Relaxed structures: LaOCl on MoTeS

In the stack, the two sheets are strained by up to about 3% to share a cell.

The stack (Cl22La22Mo18O22S18Te18), relaxed in r2SCAN+rVV10:
120
Lattice="8.8942 0 0 3.6841 19.6871 0 0 0 26.0647" pbc="T T F"
Te 6.986 0.364 7
Te 1.26 1.458 6.998
Te 4.43 2.552 6.997
Te 7.601 3.646 6.998
Te 1.876 4.741 6.999
Te 5.046 5.835 7
Te 8.215 6.929 7.001
Te 2.49 8.021 7.004
Te 5.66 9.113 7.005
Te 8.829 10.205 7.003
Te 3.105 11.298 6.999
Te 6.273 12.394 6.994
Te 9.442 13.491 6.992
Te 3.718 14.586 6.994
Te 6.888 15.68 7
Te 10.058 16.772 7.004
Te 4.333 17.864 7.005
Te 7.502 18.957 7.003
Mo 8.89 0 8.891
Mo 3.164 1.094 8.888
Mo 6.335 2.189 8.888
Mo 9.505 3.283 8.888
Mo 3.783 4.374 8.888
Mo 6.954 5.467 8.889
Mo 1.228 6.561 8.892
Mo 4.395 7.655 8.896
Mo 7.564 8.749 8.898
Mo 10.734 9.844 8.897
Mo 5.01 10.938 8.892
Mo 8.18 12.03 8.883
Mo 2.456 13.122 8.879
Mo 5.624 14.218 8.883
Mo 8.792 15.312 8.89
Mo 11.962 16.404 8.896
Mo 6.238 17.499 8.898
Mo 9.407 18.594 8.896
S 6.28 12.402 10.347
S 9.447 13.488 10.336
S 3.716 14.575 10.347
S 6.984 0.374 10.356
S 1.255 1.464 10.351
S 4.424 2.551 10.357
S 7.601 3.645 10.363
S 1.883 4.74 10.361
S 5.053 5.83 10.357
S 8.218 6.924 10.36
S 2.489 8.021 10.366
S 5.657 9.117 10.37
S 8.827 10.212 10.37
S 3.108 11.309 10.362
S 6.885 15.67 10.364
S 10.057 16.768 10.372
S 4.334 17.866 10.371
S 7.503 18.965 10.365
Cl 2.107 1.06 13.685
Cl 5.672 2.857 13.676
Cl 9.227 4.646 13.67
Cl 3.9 6.437 13.676
Cl 7.476 8.229 13.671
Cl 2.149 10.012 13.672
Cl 5.712 11.794 13.687
Cl 9.287 13.594 13.7
Cl 3.971 15.393 13.687
Cl 7.537 17.172 13.672
Cl 11.107 18.954 13.677
La 4.757 0.169 15.099
La 8.325 1.96 15.1
La 3.001 3.75 15.1
La 6.572 5.54 15.099
La 10.14 7.329 15.098
La 4.814 9.118 15.097
La 8.383 10.906 15.1
La 3.059 12.696 15.102
La 6.628 14.49 15.101
La 10.198 16.279 15.099
La 4.872 18.067 15.097
O 0.309 0.17 16.362
O 6.542 1.065 16.362
O 3.88 1.96 16.364
O 1.216 2.855 16.361
O 7.448 3.75 16.365
O 4.786 4.645 16.362
O 2.123 5.538 16.364
O 8.355 6.434 16.362
O 5.693 7.329 16.362
O 3.029 8.223 16.363
O 9.261 9.119 16.364
O 6.599 10.013 16.363
O 3.936 10.908 16.364
O 10.169 11.802 16.363
O 7.505 12.697 16.363
O 4.843 13.593 16.363
O 11.075 14.489 16.364
O 8.412 15.383 16.364
O 5.751 16.277 16.364
O 11.982 17.173 16.363
O 9.319 18.067 16.364
O 6.657 18.962 16.364
La 2.094 1.064 17.618
La 5.663 2.854 17.619
La 9.232 4.644 17.618
La 3.907 6.434 17.618
La 7.477 8.224 17.618
La 2.152 10.013 17.619
La 5.722 11.803 17.618
La 9.29 13.591 17.618
La 3.965 15.383 17.618
La 7.535 17.173 17.619
La 11.105 18.96 17.619
Cl 4.757 0.171 19.07
Cl 8.326 1.959 19.068
Cl 3.001 3.749 19.069
Cl 6.571 5.539 19.069
Cl 10.139 7.327 19.069
Cl 4.814 9.119 19.068
Cl 8.385 10.909 19.069
Cl 3.058 12.697 19.068
Cl 6.628 14.489 19.069
Cl 10.198 16.277 19.07
Cl 4.874 18.069 19.067
